Relaxed structures: amorphous Si46Sr27Zr20Al7 oxide

A learned potential made each cell by melting and quenching, and DFT then relaxed it at 0 K.

A cell of the glass, with its volume free (Al2O63Si17Sr10Zr8), relaxed in r2SCAN+rVV10:
100
Lattice="11.2458 0 0 0 11.2458 0 0 0 11.2458" pbc="T T T"
O 8.892 8.17 0.32
O 7.835 0.986 0.363
Si 6.442 0.15 0.512
O 1.312 10.981 0.487
Zr 6.955 7.768 0.792
O 2.564 2.363 1.073
O 7.933 3.786 1.139
O 4.88 7.357 1.077
Zr 3.422 8.683 1.05
O 5.369 1.057 1.319
O 10.48 4.375 1.325
Sr 11.063 6.903 1.328
O 6.559 9.967 1.294
O 10.73 1.242 1.755
Si 0.55 0.055 1.931
Sr 4.484 4.793 1.996
Si 9.075 4.499 2.09
Zr 3.644 0.993 2.291
O 1.958 5.185 2.283
O 8.753 6.065 2.311
O 11.215 9.847 2.386
O 3.927 10.133 2.367
O 2.182 7.791 2.531
Sr 0.733 3.155 2.888
O 7.002 7.983 2.927
O 1.715 0.526 2.985
Sr 8.523 1.104 3.041
Si 2.148 6.384 3.314
O 4.12 2.741 3.419
O 9.057 3.638 3.47
Zr 5.875 9.682 3.46
O 6.225 5.009 3.555
O 9.733 8.147 3.609
Al 8.355 7.106 3.692
Si 10.541 9.501 3.864
O 4.601 0.484 4.209
O 3.503 6.102 4.189
O 7.165 10.702 4.319
O 6.692 2.285 4.411
O 0.899 6.4 4.409
O 9.854 10.798 4.423
Si 5.116 2.011 4.515
Zr 7.477 4.332 4.734
O 4.743 8.734 4.84
O 0.536 9.028 4.868
Sr 2.712 10.301 5.043
O 1.183 2.953 5.224
O 8.342 6.14 5.156
Al 3.998 7.298 5.399
Si 0.834 7.574 5.579
O 10.05 1.906 6.041
O 4.678 2.569 6.029
Sr 2.877 4.357 6.081
O 2.402 7.793 6.069
Si 0.367 1.964 6.203
Sr 8.507 0.08 6.434
O 1.196 0.512 6.365
O 4.664 6.212 6.612
O 6.813 4.084 6.701
O 11.193 7.203 6.834
Si 5.846 2.901 7.176
O 6.642 1.562 7.572
Sr 9.225 5.976 7.613
O 3.742 10.997 7.608
O 0.935 2.43 7.793
O 6.743 9.831 7.922
Si 5.173 6.822 8.016
O 6.792 7.137 7.983
Zr 2.081 0.548 8.22
O 1.778 4.896 8.186
O 4.315 8.159 8.312
O 4.916 3.337 8.469
Si 0.673 3.843 8.686
O 10.394 4.211 8.697
Sr 1.638 7.286 8.685
Si 7.256 8.545 8.731
O 8.866 8.445 8.85
O 9.142 0.845 8.946
Zr 4.856 10.026 9.018
O 1.445 10.147 9.129
O 4.84 5.818 9.246
Zr 7.498 1.476 9.442
Si 4.698 4.306 9.742
O 2.899 1.573 9.757
O 7.907 3.481 9.826
O 10.752 7.072 10.001
O 6.475 8.601 10.149
O 6.001 0.138 10.162
O 0.981 3.236 10.246
Si 9.781 8.317 10.222
O 3.311 4.123 10.524
O 10.607 9.697 10.504
Si 0.969 9.805 10.645
O 3.871 9.796 10.689
Si 2.457 2.748 10.76
Sr 10.04 2.481 10.925
O 5.694 3.973 10.998
Si 7.287 4.389 11.016
O 7.329 5.981 11.02
O 1.629 8.402 11.148

A cell of the glass, with its volume free (Al4O64Si17Sr10Zr7), relaxed in r2SCAN+rVV10:
102
Lattice="11.1634 0 0 0 11.1634 0 0 0 11.1634" pbc="T T T"
Al 2.988 3.261 0.145
O 9.006 3.572 0.287
O 6.344 8.259 0.316
O 4.645 3.562 0.544
O 7.88 10.51 0.467
O 3.353 6.498 0.661
O 5.112 10.849 0.823
Zr 6.665 0.941 1.148
Sr 10.524 10.839 1.166
Zr 3.163 0.195 1.299
O 1.798 3.758 1.291
O 6.012 5.562 1.359
O 1.693 8.089 1.537
O 9.314 5.792 1.731
Al 5.875 7.264 1.662
O 1.313 1.212 1.835
O 8.78 1.41 1.825
Si 5.516 4.089 1.78
O 6.745 3.024 1.939
Si 3.065 7.353 2
Zr 8.827 3.558 2.263
Si 1.154 2.732 2.36
O 4.49 8.07 2.383
O 4.134 1.669 2.545
O 10.851 3.325 2.773
Si 8.398 6.381 2.945
O 7.153 7.429 2.859
O 2.826 10.484 3.018
O 6.967 0.214 3.136
O 4.666 4.124 3.214
Sr 0.344 5.848 3.155
Si 8.502 0.734 3.318
O 2.698 6.609 3.466
O 7.907 4.957 3.592
Si 3.799 2.776 3.685
O 2.142 3 3.705
O 9.638 10.866 3.66
O 9.487 7.18 3.879
O 8.44 2.21 4.094
Sr 6.04 9.459 4.341
Si 2.357 10.429 4.57
O 1.962 8.837 4.707
Si 2.886 7.51 4.834
O 1.271 0.238 5.202
O 4.085 2.612 5.282
O 4.422 7.743 5.311
Sr 6.107 5.532 5.416
O 3.766 10.551 5.439
O 11.063 5.318 5.519
Si 9.105 7.591 5.459
O 7.985 8.707 5.559
Si 8.181 2.39 5.724
O 6.741 3.109 6
O 8.537 6.106 6.023
Sr 10.227 10.532 6.019
O 9.319 3.452 6.12
O 2.29 6.744 6.119
O 10.542 7.988 6.091
Sr 1.513 2.729 6.241
O 8.413 0.954 6.34
Si 9.724 4.97 6.373
Al 5.273 2.345 6.582
O 5.597 0.597 6.69
Si 4.227 10.934 6.961
Zr 0.484 6.7 7.362
O 4.995 6.07 7.494
Zr 3.775 7.533 7.52
O 3.145 0.733 7.746
O 1.581 4.908 7.788
O 4.42 9.523 7.766
O 0.246 1.66 7.931
O 10.138 5.249 7.885
O 4.792 2.857 8.186
O 1.84 7.993 8.369
Sr 7.591 0.357 8.516
O 10.306 7.532 8.698
O 9.838 10.156 8.672
Sr 1.259 10.86 9.03
Al 4.061 1.576 9.123
O 9.12 2.393 9.117
Si 10.748 2.15 9.324
O 5.156 0.267 9.399
Si 1.4 4.658 9.368
O 6.883 9.402 9.412
Si 10.152 8.855 9.549
O 7.46 4.466 9.607
O 4.042 7.717 9.626
Sr 5.174 5.126 9.693
O 0.225 3.61 9.778
O 2.85 4.181 9.863
O 0.987 6.06 10.117
Zr 4.879 9.607 10.077
Si 8.083 3.12 10.181
Sr 9.54 5.765 10.251
O 11.031 1.057 10.462
O 0.307 9.071 10.507
O 7.056 1.917 10.569
Zr 2.08 7.777 10.566
O 3.099 1.604 10.658
O 8.993 8.361 10.692
Si 7.575 9.13 10.845
O 2.925 9.883 10.868

A cell of the glass, with its volume free (Al2O61Si17Sr10Zr7), relaxed in r2SCAN+rVV10:
97
Lattice="11.3196 0 0 0 11.3196 0 0 0 11.3196" pbc="T T T"
Si 8.456 0.786 0.086
O 7.322 2.02 0.204
Si 11.299 1.369 0.339
O 5.354 10.541 0.545
O 4.094 1.589 0.556
O 5.291 4.954 0.601
O 0.057 11.099 0.633
Sr 2.81 3.45 0.703
O 5.329 7.79 0.751
O 0.428 8.213 0.917
Zr 10.187 9.491 1.012
O 2.768 6.83 1.092
Sr 7.632 4.25 1.406
O 8.183 8.461 1.486
O 8.685 11.25 1.478
O 0.14 2.248 1.725
Si 1.434 7.377 1.832
Zr 6.23 9.223 1.766
Zr 4.661 6.288 1.867
O 0.555 6.181 2.545
O 8.984 2.865 2.76
O 2.496 4.351 2.917
Si 10.523 2.536 3.049
O 6.351 7.316 3.079
O 1.958 8.413 3.053
O 10.055 9.261 3.126
O 4.521 9.37 3.106
O 5.842 4.816 3.226
Zr 8.457 7.996 3.444
Si 1.135 4.948 3.525
O 7.324 9.666 3.648
O 3.851 6.801 3.732
Zr 8.787 11.317 3.659
O 11.249 3.824 3.765
Si 3.452 8.356 3.77
O 8.223 5.892 3.872
O 7.192 0.921 4.014
O 10.507 1.204 4.006
Si 6.581 6.008 4.076
Sr 7.181 3.101 4.669
Sr 0.245 8.056 4.898
O 1.285 5.596 4.976
Sr 5.458 10.93 5.027
Sr 3.739 4.723 5.193
O 3.299 8.733 5.35
O 4.783 2.299 5.471
O 9.016 8.097 5.527
O 6.049 6.019 5.56
O 9.155 10.709 5.668
O 1.083 10.072 5.938
Sr 10.623 4.853 6.368
Si 8.532 9.384 6.379
Sr 11.05 0.835 6.454
O 8.88 2.746 6.451
Si 2.497 9.625 6.49
O 6.934 9.519 6.643
O 3.643 10.684 6.902
Si 5.206 2.107 7.006
O 0.307 6.968 7.029
O 6.016 0.698 7.246
O 6.378 3.301 7.175
Sr 5.244 7.472 7.31
O 3.44 5.587 7.408
O 0.422 3.116 7.473
Si 7.958 3.181 7.681
O 2.406 8.604 7.786
O 3.867 2.015 8.004
O 9.021 9.431 7.996
O 1.597 0.684 8.171
O 8.613 4.608 8.182
Si 1.104 7.641 8.205
Al 3.289 0.31 8.325
Zr 6.837 10.631 8.602
Zr 1.674 2.585 8.77
O 6.634 6.245 8.762
O 9.291 6.951 8.911
O 7.842 2.17 8.957
Si 3.071 5.609 8.958
O 0.08 8.638 8.981
Si 9.795 8.485 9.131
O 5.599 9.33 9.072
Si 8.136 5.845 9.166
O 1.831 6.675 9.298
O 2.628 4.202 9.629
O 5.706 0.918 9.847
O 5.809 3.61 9.832
O 4.32 6.257 9.784
Si 6.611 2.28 10.049
O 3.517 11.032 9.967
Al 5.831 5.346 10.214
O 8.006 11.121 10.228
Sr 3.624 8.558 10.488
O 9.44 8.98 10.583
O 1.044 2.079 10.664
O 7.792 5.376 10.68
Si 4.595 0.388 11.013
O 9.802 1.635 11.071

A cell of the glass, with its volume free (Al2O63Si17Sr10Zr8), relaxed in r2SCAN+rVV10:
100
Lattice="11.3043 0 0 0 11.3043 0 0 0 11.3043" pbc="T T T"
O 3.599 6.039 0.167
Si 6.049 1.624 0.402
O 7.471 2.37 0.356
O 6.181 0.018 0.559
O 1.234 5.072 0.633
O 8.364 8.454 0.573
Si 2.532 5.705 1.331
Sr 10.371 5.857 1.356
O 2.503 10.003 1.516
O 9.71 1.73 1.571
O 5.142 2.08 1.684
Si 8.409 2.722 1.661
O 6.515 6.854 1.686
O 8.74 4.255 1.79
O 2.215 7.23 1.986
Si 7.568 8.068 1.973
Sr 2.392 2.389 2.298
O 0.301 11.219 2.387
O 2.966 4.777 2.6
Si 10.605 1.141 2.801
Si 1.736 10.47 2.786
O 8.764 7.405 2.922
O 6.842 9.17 2.912
O 7.433 2.339 2.956
Si 5.805 2.383 3.162
O 0.004 6.927 3.346
O 0.17 2.328 3.482
Sr 7.21 5.328 3.492
Si 1.513 7.432 3.466
O 5.27 3.808 3.565
O 2.47 0.251 3.748
O 9.475 0.553 3.83
O 1.592 9.091 3.814
Sr 4.736 8.136 3.962
O 5.408 1.278 4.228
O 2.488 6.676 4.526
Zr 3.645 4.683 4.571
Sr 6.955 10.792 4.627
Zr 9.767 7.501 4.724
O 10.39 9.597 4.842
O 2.906 2.745 4.928
O 5.205 5.888 4.944
O 4.539 10.246 5.098
O 8.792 5.934 5.217
Si 10.027 11.146 5.185
Zr 3.758 0.654 5.323
O 0.188 0.348 5.634
Zr 0.467 2.745 5.574
O 0.74 4.726 5.686
O 0.257 7.632 5.834
Zr 0.973 9.6 6.036
O 10.003 2.69 6.241
O 8.842 11.187 6.234
O 5.076 7.848 6.45
O 8.665 8.411 6.537
O 6.086 3.976 6.585
O 3.284 5.209 6.648
Zr 1.524 6.27 6.618
O 2.485 8.349 6.818
O 2.321 11.3 6.858
Sr 8.535 4.373 6.956
Zr 5.236 5.831 7.114
O 6.778 10.124 7.143
O 5.148 0.926 7.164
O 1.085 2.326 7.535
Si 3.977 8.349 7.506
Al 8.488 10.027 7.55
Si 8.421 7.405 7.803
O 0.064 9.491 7.773
O 9.722 6.425 7.905
Si 5.545 10.799 7.88
Si 1.82 0.997 8.039
O 7.125 6.462 7.952
O 4.248 9.836 8.09
Zr 5.768 2.815 8.168
O 7.593 2.693 8.557
O 0.911 6.097 8.61
O 4.029 7.184 8.646
Sr 9.954 2.095 8.709
O 9.494 10.973 8.745
O 3.143 1.574 8.83
O 4.978 4.556 8.889
O 8.489 8.559 8.99
O 0.798 0.269 9.133
Si 10.966 10.361 9.068
Si 10.669 5.874 9.151
O 10.352 4.339 9.371
O 6.073 11.007 9.405
Sr 2.558 4.52 9.738
Si 3.551 1.409 10.4
O 5.122 2.051 10.406
O 10.237 6.841 10.41
O 10.877 9.488 10.417
Al 9.444 8.436 10.53
Sr 5.783 6.599 10.612
O 3.804 11.14 10.718
Si 5.341 10.449 10.761
Sr 2.698 8.596 11.006
O 5.135 8.906 10.971
O 2.591 2.32 11.245

A cell of the glass, with its volume free (Al2O61Si17Sr10Zr7), relaxed in r2SCAN+rVV10:
97
Lattice="11.1376 0 0 0 11.1376 0 0 0 11.1376" pbc="T T T"
O 6.235 3.395 0.31
Sr 10.759 1.541 0.387
O 7.825 5.353 0.363
Zr 5.718 9.428 0.372
O 3.632 6.022 0.451
O 10.141 7.146 0.589
O 7.909 9.054 0.577
O 10.215 10.31 0.692
O 3.862 9.443 0.853
Zr 8.34 7.115 1.123
O 5.885 7.49 1.107
Al 0.649 9.662 1.109
O 1.57 0.037 1.323
Si 4.744 6.437 1.575
O 6.373 10.969 1.583
O 7.539 2.049 1.801
O 0.597 3.711 1.836
Zr 7.176 4.142 2.078
O 5.422 5.149 2.216
Sr 2.695 1.981 2.325
O 0.803 8.625 2.474
Si 6.794 0.928 2.68
O 3.75 7.113 2.703
O 10.308 1.747 2.879
O 9.159 4.118 2.85
Si 10.614 3.373 3.005
O 7.748 6.511 3.029
O 5.307 1.39 3.26
O 7.741 0.368 3.847
O 10.186 10.194 3.789
Si 0.151 9.044 3.879
O 6.582 3.468 3.998
Si 4.114 7.953 4.031
O 3.785 9.568 3.958
Al 9.526 0.633 4.05
O 3.785 3.412 4.119
Sr 2.067 5.236 4.083
O 2.301 0.79 4.328
O 5.758 7.992 4.257
Si 5.196 2.677 4.418
Si 7.133 7.071 4.41
O 0.133 3.733 4.45
O 10.704 7.664 4.522
Si 2.608 10.446 4.76
O 1.319 9.524 4.918
O 8.192 8.043 5.147
Sr 5.867 10.578 5.141
O 3.282 7.203 5.168
O 6.841 5.846 5.43
Sr 8.587 3.776 5.536
O 9.62 1.368 5.624
O 5.413 1.862 5.797
Si 9.685 7.77 5.8
Sr 0.836 2.016 6.132
O 3.328 10.537 6.263
O 9.83 6.213 6.404
O 1.351 5.565 6.547
O 10.005 8.926 6.823
O 4.738 5.667 6.998
Si 6.334 5.9 7.013
Zr 3 6.645 7.183
Si 11.024 5.511 7.313
O 10.537 3.912 7.393
O 6.502 10.139 7.37
O 1.971 8.449 7.469
O 4.43 8.518 7.518
O 6.729 7.391 7.565
Si 3.128 9.548 7.563
Sr 8.9 11.038 7.582
O 7.249 4.766 7.71
Sr 4.672 1.378 8
O 2.478 2.503 8.014
Si 6.01 8.763 8.054
O 10.501 1.532 8.552
Si 10.399 3.092 8.846
O 11.103 6.085 8.786
O 3.102 10.559 8.776
Sr 11.131 8.438 8.948
O 2.904 6.245 9.147
O 6.645 2.328 9.169
O 9.163 9.534 9.442
Si 2.161 2.821 9.54
O 5.934 8.86 9.637
O 9.172 3.597 9.749
Zr 7.149 4.25 9.747
O 5.428 5.374 9.694
O 0.629 3.466 9.754
Si 3.891 5.385 10.095
O 3.183 3.913 10.216
O 4.961 0.317 10.557
O 2.221 1.591 10.584
O 8.289 0.446 10.719
O 1.404 9.254 10.704
Zr 2.824 10.696 10.84
Si 8.912 10.079 10.902
Zr 6.558 1.44 10.98
Sr 0.713 5.615 11.11

A cell of the glass, with its volume free (Al4O64Si17Sr10Zr7), relaxed in r2SCAN+rVV10:
102
Lattice="11.2463 0 0 0 11.2463 0 0 0 11.2463" pbc="T T T"
O 8.713 10.663 0.139
Si 7.932 9.237 0.236
O 0.48 1.193 0.253
O 3.703 1.425 0.553
O 3.747 10.03 0.654
Si 7.992 0.765 0.804
O 9.316 1.706 0.94
O 7.745 6.16 1.078
Sr 10.518 6.943 1.123
O 1.026 8.705 1.054
O 5.413 7.375 1.431
Si 3.495 0.128 1.544
Sr 8.904 4.004 1.534
Sr 3.668 5.283 1.539
Si 10.776 1.136 1.568
O 1.868 3.532 1.568
O 5.676 3.581 1.645
O 7.817 8.662 1.804
Si 6.94 7.25 1.936
O 10.544 10.924 2.179
O 2.088 0.012 2.342
O 7.452 0.444 2.273
O 10.976 4.883 2.54
O 4.599 0.15 2.722
O 11.094 2.288 2.671
Si 0.786 3.647 2.772
Zr 0.784 9.665 2.887
O 2.296 6.444 3.002
Si 6.17 3.591 3.198
O 10.817 8.07 3.241
Al 6.123 0.59 3.344
O 7.681 3.948 3.498
O 6.963 6.962 3.53
O 2.562 8.976 3.843
O 5.266 4.832 3.929
O 5.814 2.209 4.028
Si 2.907 7.422 4.067
O 1.507 3.773 4.226
Sr 8.968 9.154 4.208
Si 5.793 6.294 4.444
O 4.518 7.273 4.427
O 6.245 10.579 4.599
Sr 11.205 6.07 4.717
O 0.035 10.356 4.769
Sr 3.521 10.905 4.942
O 1.448 1.237 5.537
O 2.207 7.005 5.539
O 9.063 7.102 5.629
Al 1.414 2.979 5.804
O 6.483 6.189 5.925
O 8.494 10.838 5.932
Si 0.559 11.208 6.018
Si 6.84 10.72 6.091
O 11.059 3.691 6.195
Sr 6.399 3.111 6.373
O 8.798 2.185 6.463
Si 8.082 6.253 6.52
O 8.53 4.668 6.577
O 6.45 0.844 6.779
O 3.741 8.925 6.793
Si 2.919 7.542 6.891
Si 9.657 3.505 6.955
O 6.554 9.414 7.021
O 1.511 10.289 6.954
O 10.672 0.495 7.065
Si 9.05 0.666 7.061
O 2.668 3.244 7.079
O 3.906 0.478 7.273
O 4.099 6.546 7.467
Zr 5.608 7.883 7.945
Al 3.48 1.994 8.046
O 7.638 6.717 8.034
O 1.777 7.512 8.029
O 10.537 8.624 8.231
O 11.099 5.847 8.252
Zr 2.893 10.394 8.365
O 8.587 0.337 8.54
O 9.784 3.388 8.537
Si 0.189 7.405 8.589
O 5.028 2.464 8.831
Sr 2.615 5.181 8.922
Sr 6.258 0.132 9.089
O 4.58 9.34 9.124
O 2.43 1.198 9.257
Al 10.678 4.566 9.434
Sr 10.622 10.66 9.534
O 5.883 7.207 9.831
O 1.729 9.646 9.916
O 0.909 3.878 10.049
Zr 7.757 6.166 10.127
O 0.533 7.321 10.231
O 6.712 4.465 10.278
O 9.556 5.291 10.571
O 8.663 8.085 10.65
O 3.628 3.913 10.713
Zr 5.456 3.037 10.802
O 3.003 7.394 10.933
Si 1.668 8.349 10.882
Zr 2.014 2.448 11.004
O 6.463 9.662 11.02
O 6.884 1.472 11.108
Zr 4.735 8.548 11.095
